Relaxed crystal structures

HfI2 (P63/mmc), relaxed in r2SCAN+D4:
{"group": "P6_3/mmc", "cell": {"a": 3.752, "c": 15.018}, "sites": [["Hf", "2c", "1/3", "2/3", 0.25], ["I", "4f", "1/3", "2/3", 0.621]]}

ZrBr2 (P63/mmc), relaxed in r2SCAN+D4:
{"group": "P6_3/mmc", "cell": {"a": 3.545, "c": 13.993}, "sites": [["Zr", "2c", "1/3", "2/3", 0.25], ["Br", "4f", "1/3", "2/3", 0.6194]]}

TiBr2 (P63/mmc), relaxed in r2SCAN+D4:
{"group": "P6_3/mmc", "cell": {"a": 3.527, "c": 13.519}, "sites": [["Ti", "2c", "1/3", "2/3", 0.25], ["Br", "4f", "1/3", "2/3", 0.6249]]}

ZrAt2 (P63/mmc), relaxed in r2SCAN+D4:
{"group": "P6_3/mmc", "cell": {"a": 3.914, "c": 15.426}, "sites": [["Zr", "2c", "1/3", "2/3", 0.25], ["At", "4f", "1/3", "2/3", 0.6192]]}
